Relaxed structures: Pm-3m MgAu(110) on Fddd TiSi2(111)

9 cells of MgAu(110) on 6 of TiSi2(111), with [001] along [11-2]; the film is strained by +0.9% and −0.7% in the plane and +0.2% along its normal. The learned potential PET-MAD placed the film on the substrate, for up to three pairs of terminations. DFT then relaxed up to 6 Å on each side of the interface, with the rest of the substrate held and the rest of the film rigid, and the same atoms of each slab alone.

The interface (45 Au, 45 Mg, 96 Si and 48 Ti atoms), relaxed in r2SCAN+rVV10:
234
Lattice="-2.3574 9.4581 0 -14.2694 0 0 0 0 38.4" pbc="T T F"
Si -10.675 3.969 6.694
Si -5.919 3.969 6.694
Si -1.162 3.969 6.694
Si -14.232 8.698 6.694
Si -9.476 8.698 6.694
Si -4.719 8.698 6.694
Si -14.135 2.034 7.272
Si -9.378 2.034 7.272
Si -4.622 2.034 7.272
Si -12.935 6.763 7.272
Si -8.179 6.763 7.272
Si -3.422 6.763 7.272
Ti -13.008 4.309 7.617
Ti -8.252 4.309 7.617
Ti -3.495 4.309 7.617
Ti -11.808 9.039 7.617
Ti -7.052 9.039 7.617
Ti -2.296 9.039 7.617
Ti -11.833 1.538 8.417
Ti -7.077 1.538 8.417
Ti -2.32 1.538 8.417
Ti -15.39 6.267 8.417
Ti -10.633 6.267 8.417
Ti -5.877 6.267 8.417
Si -10.588 3.755 9.028
Si -5.832 3.755 9.028
Si -1.075 3.755 9.028
Si -14.145 8.484 9.028
Si -9.389 8.484 9.028
Si -4.632 8.484 9.028
Si -14.181 0.939 9.759
Si -9.424 0.939 9.759
Si -4.668 0.939 9.759
Si -12.981 5.668 9.759
Si -8.225 5.668 9.759
Si -3.468 5.668 9.759
Si -13.051 3.168 10.031
Si -8.295 3.168 10.031
Si -3.538 3.168 10.031
Si -11.852 7.897 10.031
Si -7.095 7.897 10.031
Si -2.339 7.897 10.031
Si -11.896 0.414 11.005
Si -7.139 0.414 11.005
Si -2.382 0.414 11.005
Si -15.452 5.144 11.005
Si -10.696 5.144 11.005
Si -5.94 5.144 11.005
Ti -10.638 2.582 11.315
Ti -5.882 2.582 11.315
Ti -1.125 2.582 11.315
Ti -14.195 7.311 11.315
Ti -9.439 7.311 11.315
Ti -4.682 7.311 11.315
Ti -13.028 4.511 12.222
Ti -8.272 4.511 12.222
Ti -3.515 4.511 12.222
Ti -11.829 9.24 12.222
Ti -7.072 9.24 12.222
Ti -2.316 9.24 12.222
Si -13.008 1.989 12.546
Si -8.251 1.989 12.546
Si -3.495 1.989 12.546
Si -11.808 6.718 12.546
Si -7.052 6.718 12.546
Si -2.295 6.718 12.546
Si -10.629 3.903 13.475
Si -5.873 3.903 13.475
Si -1.116 3.903 13.475
Si -14.186 8.632 13.475
Si -9.43 8.632 13.475
Si -4.673 8.632 13.475
Si -10.692 1.402 13.756
Si -5.935 1.402 13.756
Si -1.179 1.402 13.756
Si -14.248 6.131 13.756
Si -9.492 6.131 13.756
Si -4.736 6.131 13.756
Si -13.07 3.315 14.685
Si -8.313 3.315 14.685
Si -3.557 3.315 14.685
Si -11.87 8.044 14.685
Si -7.114 8.044 14.685
Si -2.357 8.044 14.685
Ti -13.049 0.793 15.009
Ti -8.293 0.793 15.009
Ti -3.536 0.793 15.009
Ti -11.85 5.522 15.009
Ti -7.093 5.522 15.009
Ti -2.337 5.522 15.009
Ti -10.706 2.724 15.929
Ti -5.941 2.713 15.929
Ti -1.185 2.722 15.927
Ti -9.488 7.439 15.923
Ti -4.73 7.445 15.929
Ti -14.241 7.454 15.925
Si -10.649 0.185 16.232
Si -5.892 0.162 16.203
Si -1.145 0.178 16.233
Si -14.201 4.894 16.192
Si -9.443 4.893 16.208
Si -4.692 4.899 16.222
Si -3.515 2.136 17.2
Si -13.036 2.164 17.211
Si -8.291 2.162 17.209
Si -11.802 6.87 17.19
Si -7.069 6.872 17.201
Si -2.313 6.877 17.197
Si -15.475 9.131 17.422
Si -10.707 9.11 17.436
Si -11.902 4.373 17.482
Si -7.137 4.353 17.473
Si -2.382 4.363 17.472
Si -5.94 9.091 17.463
Si -5.946 1.488 18.204
Si -14.208 6.23 18.191
Si -9.453 6.229 18.224
Si -10.703 1.56 18.268
Si -1.189 1.568 18.277
Si -4.727 6.255 18.253
Ti -4.766 3.715 18.822
Ti -13.062 8.468 18.771
Ti -3.555 8.489 18.798
Ti -14.248 3.777 18.863
Ti -9.496 3.761 18.857
Ti -8.262 8.445 18.886
Ti -3.599 0.924 19.647
Ti -2.298 5.631 19.649
Ti -7.053 5.658 19.624
Ti -13.125 0.933 19.69
Ti -8.382 0.964 19.658
Ti -11.819 5.657 19.67
Si -15.467 7.907 19.687
Si -10.692 7.953 19.745
Si -11.864 3.15 19.995
Si -7.218 3.226 20.042
Si -2.427 3.166 19.981
Si -5.876 7.882 20.016
Si -5.935 1.259 20.538
Si -14.155 6.069 20.538
Si -10.729 0.951 20.588
Si -1.217 1.057 20.589
Si -4.632 5.785 20.57
Si -9.327 6.15 20.6
Au -4.421 8.697 22.201
Au -7.981 4.49 22.254
Mg -5.339 3.389 22.393
Mg -15.183 4.318 22.408
Mg -15.989 7.567 22.42
Mg -11.464 8.625 22.369
Au -2.734 2.246 22.473
Mg -9.701 2.385 22.525
Au -12.516 3.34 22.462
Au -11.783 0.14 22.636
Mg -4.59 0.108 22.558
Au -7.223 1.131 22.642
Mg -6.177 6.537 22.641
Mg -10.711 5.341 22.682
Au -3.438 5.46 22.655
Au -13.167 6.477 22.685
Au -8.797 7.497 22.689
Mg -14.228 1.231 22.783
Au -4.94 1.777 24.727
Au -15.535 5.957 24.701
Au -9.411 0.736 24.755
Mg -2.296 0.692 24.782
Mg -12.045 1.801 24.839
Au -14.722 2.87 24.832
Mg -7.533 2.873 24.767
Mg -3.067 3.817 24.821
Au -5.64 4.914 24.794
Mg -8.349 5.905 24.838
Au -11.054 7.051 24.788
Mg -3.881 7.101 24.782
Au -10.163 3.823 24.86
Mg -12.869 4.886 24.869
Mg -13.63 8.06 24.863
Au -6.56 8.078 24.873
Au -16.207 9.07 24.878
Mg -9.177 9.123 24.886
Au -11.684 0.184 27.131
Mg -4.55 0.184 27.131
Mg -14.324 1.234 27.131
Au -7.19 1.234 27.131
Mg -9.83 2.285 27.131
Au -2.695 2.285 27.131
Au -12.47 3.336 27.131
Mg -5.335 3.336 27.131
Mg -15.11 4.387 27.131
Au -7.975 4.387 27.131
Mg -10.616 5.438 27.131
Au -3.481 5.438 27.131
Au -13.256 6.489 27.131
Mg -6.121 6.489 27.131
Mg -15.896 7.54 27.131
Au -8.761 7.54 27.131
Mg -11.401 8.591 27.131
Au -4.267 8.591 27.131
Au -9.441 0.71 29.426
Mg -2.306 0.709 29.423
Mg -12.081 1.76 29.423
Au -4.946 1.76 29.426
Au -14.721 2.811 29.426
Mg -7.587 2.811 29.423
Au -10.227 3.862 29.426
Mg -3.092 3.862 29.423
Mg -12.867 4.913 29.423
Au -5.732 4.913 29.426
Au -15.507 5.964 29.426
Mg -8.372 5.964 29.423
Au -11.012 7.015 29.426
Mg -3.878 7.015 29.423
Mg -13.653 8.066 29.423
Au -6.518 8.066 29.426
Au -16.293 9.117 29.426
Mg -9.158 9.117 29.423
Au -11.693 0.183 31.622
Au -7.199 1.234 31.622
Au -2.704 2.285 31.622
Au -12.479 3.336 31.622
Au -7.984 4.387 31.622
Au -3.49 5.437 31.622
Au -13.265 6.488 31.622
Au -8.77 7.539 31.622
Au -4.276 8.59 31.622
Mg -4.558 0.184 31.78
Mg -14.333 1.235 31.78
Mg -9.838 2.286 31.78
Mg -5.344 3.337 31.78
Mg -15.119 4.388 31.78
Mg -10.624 5.439 31.78
Mg -6.13 6.49 31.78
Mg -15.905 7.54 31.78
Mg -11.41 8.591 31.78

The strained slab of Pm-3m MgAu(110) alone (45 Au and 45 Mg atoms), relaxed in r2SCAN+rVV10:
90
Lattice="-2.3574 9.4581 0 -14.2694 0 0 0 0 22.4" pbc="T T F"
Mg -4.525 0.201 6.55
Mg -14.3 1.252 6.55
Mg -9.805 2.303 6.55
Mg -5.311 3.354 6.55
Mg -15.085 4.405 6.55
Mg -10.591 5.456 6.55
Mg -6.096 6.507 6.55
Mg -15.871 7.557 6.55
Mg -11.377 8.608 6.55
Au -11.659 0.2 6.71
Au -7.165 1.251 6.71
Au -2.67 2.302 6.71
Au -12.445 3.353 6.71
Au -7.95 4.404 6.71
Au -3.456 5.455 6.71
Au -13.231 6.506 6.71
Au -8.736 7.557 6.71
Au -4.242 8.608 6.71
Au -9.408 0.726 8.902
Mg -2.274 0.726 8.908
Mg -12.049 1.777 8.908
Au -4.913 1.777 8.902
Au -14.688 2.828 8.902
Mg -7.554 2.828 8.908
Au -10.194 3.879 8.902
Mg -3.059 3.879 8.908
Mg -12.834 4.93 8.908
Au -5.699 4.93 8.902
Au -15.474 5.981 8.902
Mg -8.34 5.981 8.908
Au -10.979 7.032 8.902
Mg -3.845 7.032 8.908
Mg -13.62 8.083 8.908
Au -6.485 8.083 8.902
Au -16.26 9.134 8.902
Mg -9.126 9.134 8.908
Au -11.654 0.2 11.201
Mg -4.52 0.2 11.201
Mg -14.294 1.251 11.201
Au -7.16 1.251 11.201
Mg -9.8 2.301 11.201
Au -2.665 2.301 11.201
Au -12.44 3.352 11.201
Mg -5.306 3.352 11.201
Mg -15.08 4.403 11.201
Au -7.946 4.403 11.201
Mg -10.586 5.454 11.201
Au -3.451 5.454 11.201
Au -13.226 6.505 11.201
Mg -6.091 6.505 11.201
Mg -15.866 7.556 11.201
Au -8.731 7.556 11.201
Mg -11.372 8.607 11.201
Au -4.237 8.607 11.201
Au -9.411 0.726 13.496
Mg -2.276 0.726 13.493
Mg -12.051 1.776 13.493
Au -4.917 1.777 13.496
Au -14.691 2.828 13.496
Mg -7.557 2.827 13.493
Au -10.197 3.878 13.496
Mg -3.062 3.878 13.493
Mg -12.837 4.929 13.493
Au -5.702 4.929 13.496
Au -15.477 5.98 13.496
Mg -8.342 5.98 13.493
Au -10.983 7.031 13.496
Mg -3.848 7.031 13.493
Mg -13.623 8.082 13.493
Au -6.488 8.082 13.496
Au -16.263 9.133 13.496
Mg -9.128 9.133 13.493
Au -11.663 0.199 15.691
Au -7.169 1.25 15.691
Au -2.674 2.301 15.691
Au -12.449 3.352 15.691
Au -7.954 4.403 15.691
Au -3.46 5.454 15.691
Au -13.235 6.505 15.691
Au -8.74 7.555 15.691
Au -4.246 8.606 15.691
Mg -4.528 0.2 15.85
Mg -14.303 1.251 15.85
Mg -9.809 2.302 15.85
Mg -5.314 3.353 15.85
Mg -15.089 4.404 15.85
Mg -10.594 5.455 15.85
Mg -6.1 6.506 15.85
Mg -15.875 7.557 15.85
Mg -11.38 8.607 15.85
